Relaxed structures: Ta2NbFe8Ga

One point defect at a time was put into Ta2NbFe8Ga: Fe vacancy (site 3 of 4); Fe vacancy (site 4 of 4). The perfect cell has 36 atoms. Its lattice was held, and the atoms relaxed.

Ta2NbFe8Ga (P3m1), spin-polarized, relaxed in r2SCAN (doubtful):
{"group": "P3m1", "cell": {"a": 4.74, "c": 7.963}, "sites": [["Fe", "1b", "1/3", "2/3", 0.4372], ["Fe", "1b", "1/3", "2/3", 0.9396], ["Fe", "3d", 0.1645, 0.3289, 0.1881], ["Fe", "3d", 0.5046, 0.0091, 0.6927], ["Ga", "1a", 0, 0, 0.885], ["Nb", "1c", "2/3", "1/3", 0.3728], ["Ta", "1a", 0, 0, 0.5176], ["Ta", "1c", "2/3", "1/3", 0.005]]}

A neutral Fe vacancy (site 3 of 4) in Ta2NbFe8Ga (P3m1), 36-atom cell, spin-polarized, relaxed in r2SCAN (doubtful):
35
Lattice="0 0 -7.9631 7.1093 4.1045 0 0 -8.2091 0" pbc="T T T"
Fe 2.295 -6.798 -7.567
Fe 4.729 -2.709 -7.528
Fe 7.08 1.364 -7.528
Ga 0.017 -5.483 -7.049
Ga 2.379 -1.353 -7.032
Ga 4.731 2.721 -7.032
Fe 1.135 -7.523 -5.501
Fe 2.343 -5.431 -5.501
Fe 1.191 -3.409 -5.499
Fe 3.516 -3.424 -5.514
Fe 5.917 -3.431 -5.499
Fe 4.73 -1.323 -5.519
Fe 3.55 0.687 -5.54
Fe 5.88 0.67 -5.519
Fe 7.093 2.772 -5.514
Ta 2.398 -1.353 -4.113
Ta 7.1 -1.363 -4.143
Ta 4.741 2.705 -4.113
Fe 2.317 -6.81 -3.404
Fe 4.716 -2.707 -3.449
Fe 7.072 1.374 -3.449
Nb 2.419 -4.083 -2.981
Nb 0.006 -0.053 -2.981
Nb 4.731 0.005 -2.959
Fe 3.481 -6.095 -1.495
Fe 0.191 -4.252 -1.518
Fe 4.759 -4.152 -1.504
Fe 6.147 -2.144 -1.518
Fe 1.236 -2.045 -1.504
Fe 3.586 -1.972 -1.515
Fe 2.279 0.033 -1.495
Fe 5.871 1.985 -1.515
Ta 2.417 -4.068 -0.002
Ta 4.765 -0.015 -0.032
Ta 7.101 4.045 -0.002

A neutral Fe vacancy (site 4 of 4) in Ta2NbFe8Ga (P3m1), 36-atom cell, spin-polarized, relaxed in r2SCAN (doubtful):
35
Lattice="0 0 -7.9631 7.1093 4.1045 0 0 -8.2091 0" pbc="T T T"
Fe 4.743 -2.721 -7.506
Fe 7.097 1.358 -7.506
Fe 2.453 1.32 -7.44
Ga 0.003 -5.475 -7
Ga 4.747 -5.46 -7.011
Ga 2.363 -1.381 -7.011
Fe 2.432 -5.472 -5.499
Fe 1.18 -3.452 -5.524
Fe 3.52 -3.435 -5.531
Fe 5.949 -3.401 -5.524
Fe 4.613 -1.242 -5.503
Fe 1.215 0.63 -5.499
Fe 5.752 0.73 -5.503
Fe 7.104 2.774 -5.531
Ta 4.736 -5.461 -4.072
Ta 2.358 -1.371 -4.072
Ta 7.097 -1.361 -4.097
Fe 2.442 1.327 -3.562
Fe 4.736 -2.728 -3.526
Fe 7.101 1.367 -3.526
Nb 2.371 -4.108 -3.006
Nb 0.004 0.001 -3.006
Nb 4.737 0.001 -2.985
Fe 1.176 -6.152 -1.502
Fe 3.572 -6.145 -1.497
Fe 0.006 -4.138 -1.509
Fe 4.755 -4.134 -1.502
Fe 1.218 -2.051 -1.502
Fe 3.539 -2.044 -1.516
Fe 5.956 -2.041 -1.509
Fe 2.368 -0.021 -1.497
Fe 5.909 2.062 -1.516
Ta 2.377 -4.12 -0.012
Ta 0.017 0.001 -0.012
Ta 4.746 -0.004 -0.023

A neutral Fe vacancy (site 4 of 4) in Ta2NbFe8Ga (P3m1), 36-atom cell, spin-polarized, relaxed in PBEsol (doubtful):
35
Lattice="0.0001 0 -7.7099 7.0057 4.0448 0 0 -8.0895 0" pbc="T T T"
Ta 2.342 -4.043 -7.702
Ta 0.002 -0.007 -7.701
Fe 4.667 -2.679 -7.237
Fe 2.362 1.333 -7.2
Fe 6.989 1.342 -7.237
Ga 2.34 -1.345 -6.806
Ga 7.001 -1.345 -6.821
Ga 4.671 2.691 -6.806
Fe 3.474 -3.38 -5.351
Fe 7 2.726 -5.351
Fe 2.408 -5.435 -5.333
Fe 1.147 -3.433 -5.346
Fe 5.882 -3.322 -5.346
Fe 4.59 -1.242 -5.32
Fe 1.24 0.632 -5.333
Fe 5.706 0.691 -5.32
Ta 0.011 -5.399 -4.005
Ta 4.67 -5.366 -3.995
Ta 2.312 -1.362 -3.995
Fe 4.678 -2.687 -3.36
Fe 2.371 1.328 -3.385
Fe 7.002 1.337 -3.36
Nb 2.332 -4.042 -2.886
Nb 7.001 -4.043 -2.886
Nb 4.664 0.004 -2.909
Fe 1.169 -6.068 -1.482
Fe 4.674 -4.068 -1.469
Fe 1.189 -2.013 -1.469
Fe 3.476 -2.008 -1.479
Fe 5.867 -2.005 -1.467
Fe 2.336 -0.034 -1.459
Fe 7.005 -0.033 -1.467
Fe 3.532 2.038 -1.459
Fe 5.812 2.038 -1.479
Ta 4.674 -0.002 -0.006
